Relaxed structures from a DFT study of Re on Hf's site in free-standing monolayer 1T-HfS2

They can include metastable forms and reference structures, such as a clean host or a free molecule. Learned potentials proposed many of the starting structures, and made any amorphous part.

A slab (Hf35ReS72, charge -1, net moment 2 μB), relaxed in rev-vdW-DF2:
108
Lattice="21.7761 0 0 -10.888 18.8586 0 0 0 19" pbc="T T F"
S 1.732 0.966 7.997
S 5.42 1.034 8.03
S 9.068 1.045 8.049
S 7.243 4.182 8.044
S 9.067 7.337 8.048
S -3.625 10.469 8.05
S 10.888 10.495 8.043
S 14.517 10.483 8.049
S -5.443 13.622 8.039
S -1.809 13.617 8.046
S 12.703 13.649 8.03
S -7.262 16.765 8.008
S -3.631 16.761 8.039
S 0.009 16.764 8.049
S 10.916 16.877 7.998
S 12.714 1.048 8.059
S 16.369 1.042 8.076
S 20.053 0.996 8.073
S -0.021 4.14 8.059
S 3.583 4.152 8.053
S 10.885 4.19 8.057
S 14.525 4.187 8.062
S 18.171 4.162 8.076
S -1.807 7.31 8.064
S 1.797 7.311 8.059
S 5.425 7.327 8.055
S 12.702 7.337 8.056
S 16.338 7.324 8.06
S 0.007 10.465 8.056
S 3.626 10.479 8.056
S 7.255 10.497 8.055
S 1.828 13.62 8.056
S 5.455 13.646 8.058
S 9.083 13.679 8.053
S 3.654 16.768 8.063
S 7.292 16.807 8.058
Re -0.001 0.004 9.499
Hf 7.23 0.001 9.488
Hf 10.888 0 9.498
Hf 14.547 0 9.508
Hf 18.223 0.009 9.542
Hf 1.715 2.973 9.499
Hf 5.391 3.126 9.469
Hf 9.052 3.141 9.497
Hf 12.702 3.141 9.505
Hf 16.347 3.135 9.51
Hf 19.992 3.074 9.543
Hf 0.011 6.234 9.531
Hf 3.592 6.221 9.5
Hf -3.614 6.261 9.509
Hf 7.233 6.284 9.483
Hf 10.877 6.293 9.5
Hf 14.519 6.288 9.505
Hf -5.444 9.429 9.498
Hf -1.807 9.411 9.501
Hf 1.827 9.406 9.514
Hf 5.444 9.429 9.499
Hf 12.695 9.449 9.496
Hf 9.061 9.451 9.483
Hf -7.273 12.598 9.489
Hf -3.631 12.572 9.492
Hf 0.011 12.566 9.497
Hf 3.655 12.574 9.514
Hf 7.295 12.636 9.499
Hf 10.876 12.624 9.468
Hf -5.461 15.726 9.488
Hf -1.815 15.717 9.492
Hf 1.835 15.718 9.5
Hf 5.494 15.733 9.528
Hf -9.107 15.784 9.455
Hf 9.169 15.884 9.499
Hf -7.336 18.851 9.455
S 3.596 2.052 10.939
S 7.234 2.09 10.934
S 10.88 2.095 10.947
S 1.804 5.179 10.945
S 5.433 5.212 10.94
S 9.06 5.239 10.941
S -3.63 8.377 10.948
S 3.633 8.362 10.943
S 7.262 8.38 10.941
S 10.881 8.394 10.94
S 14.513 8.389 10.947
S -5.45 11.534 10.937
S -1.814 11.522 10.94
S 1.82 11.522 10.949
S 5.462 11.532 10.943
S 9.091 11.548 10.94
S 12.695 11.548 10.933
S -7.282 14.697 10.922
S -3.636 14.672 10.934
S 0.003 14.669 10.94
S 7.305 14.707 10.945
S 10.909 14.718 10.939
S -5.481 17.817 10.922
S -1.826 17.811 10.937
S 1.819 17.814 10.947
S -9.166 17.865 10.923
S -0.029 1.984 11.003
S 14.519 2.097 10.958
S 18.15 2.093 10.99
S -1.816 5.211 10.969
S 12.697 5.242 10.95
S 16.331 5.236 10.958
S 0 8.364 10.954
S 3.645 14.677 10.953
S 5.468 17.826 10.967
S 9.156 17.893 11

A slab (Hf35ReS72, charge -2, net moment 1 μB), relaxed in rev-vdW-DF2:
108
Lattice="21.7761 0 0 -10.888 18.8586 0 0 0 19" pbc="T T F"
S 20.024 1.013 7.944
S 1.683 1.016 8.071
S 5.382 1.03 8.106
S 9.054 1.035 8.095
S 12.713 1.032 8.085
S 16.378 1.021 8.06
S 0.015 4.167 8.068
S 3.598 4.174 8.09
S 7.244 4.184 8.084
S 10.89 4.184 8.08
S 14.537 4.18 8.066
S 18.192 4.166 8.062
S -1.799 7.325 8.095
S 1.802 7.324 8.1
S 5.433 7.331 8.093
S 9.07 7.335 8.087
S 12.709 7.336 8.081
S 16.35 7.333 8.088
S -3.629 10.487 8.103
S -0.009 10.478 8.106
S 3.622 10.48 8.096
S 7.256 10.488 8.092
S 10.887 10.493 8.085
S 14.518 10.499 8.098
S -1.831 13.628 8.113
S 1.809 13.626 8.104
S 5.447 13.635 8.099
S -5.462 13.652 8.113
S 9.073 13.654 8.091
S 12.687 13.68 8.107
S -7.32 16.798 8.113
S -3.668 16.761 8.112
S -0.009 16.757 8.1
S 3.646 16.753 8.092
S 7.288 16.763 8.066
S 10.85 16.889 8.071
Hf 7.187 0.002 9.547
Hf 10.896 0.002 9.538
Hf 14.611 0.002 9.527
Re 21.675 0.053 9.547
Hf -1.702 2.949 9.5
Hf 1.753 3.059 9.538
Hf 5.401 3.115 9.516
Hf 9.065 3.126 9.52
Hf 12.736 3.123 9.511
Hf 16.414 3.095 9.476
Hf 18.19 6.205 9.531
Hf 3.605 6.254 9.54
Hf 7.248 6.276 9.531
Hf 10.9 6.279 9.524
Hf 14.551 6.267 9.513
Hf 1.806 9.415 9.546
Hf 5.441 9.431 9.538
Hf 9.077 9.443 9.53
Hf 12.712 9.444 9.523
Hf 16.333 9.421 9.541
Hf 3.637 12.587 9.544
Hf 7.275 12.61 9.54
Hf 10.89 12.624 9.519
Hf 14.479 12.632 9.549
Hf 9.115 15.812 9.538
Hf 7.486 18.855 9.5
Hf 3.434 0.015 9.572
Hf -0.016 6.23 9.567
Hf -1.829 9.409 9.559
Hf -3.661 12.585 9.565
Hf -0.01 12.578 9.553
Hf -1.842 15.736 9.562
Hf 1.825 15.737 9.557
Hf -5.515 15.756 9.591
Hf 5.485 15.757 9.565
Hf 12.592 15.875 9.573
S 0.02 2.003 11.039
S 3.598 2.098 11.007
S 7.241 2.106 10.983
S 10.895 2.104 10.975
S 14.555 2.099 10.961
S 18.202 2.062 10.968
S -1.803 5.179 10.976
S 1.81 5.207 10.993
S 5.438 5.228 10.981
S 9.074 5.234 10.972
S 12.715 5.23 10.965
S 16.346 5.202 10.963
S -3.635 8.36 10.983
S -0.002 8.368 10.996
S 3.628 8.374 10.987
S 7.26 8.38 10.981
S 10.89 8.381 10.973
S 14.513 8.37 10.978
S -5.466 11.529 10.991
S -1.824 11.525 10.998
S 1.815 11.525 10.991
S 5.449 11.529 10.986
S 9.079 11.534 10.982
S 12.684 11.534 10.986
S -7.312 14.699 11.005
S -3.654 14.683 11.007
S -0.005 14.677 10.996
S 3.64 14.676 10.994
S 7.283 14.687 10.993
S 10.869 14.693 11.009
S -5.498 17.841 11.004
S -1.829 17.828 10.988
S 1.831 17.826 10.98
S 5.501 17.83 10.974
S 9.162 17.837 11.045
S -9.205 17.885 11.056
